Relaxed crystal structures

V4AlSn (P4/mmm), relaxed in r2SCAN:
{"group": "P4/mmm", "cell": {"a": 3.242, "c": 8.763}, "sites": [["Al", "1a", 0, 0, 0], ["Sn", "1d", 0.5, 0.5, 0.5], ["V", "2h", 0.5, 0.5, 0.1706], ["V", "2g", 0, 0, 0.3109]]}

V5GaC2 (Amm2), no spin, relaxed in r2SCAN:
{"group": "Amm2", "cell": {"a": 13.186, "b": 2.827, "c": 5.013}, "sites": [["V", "2a", 0, 0, 0], ["V", "4c", 0.1667, 0, 0.2663], ["V", "4c", 0.3398, 0, 0.9331], ["Ga", "2b", 0.5, 0, 0.2627], ["C", "4c", 0.2537, 0, 0.6014]]}
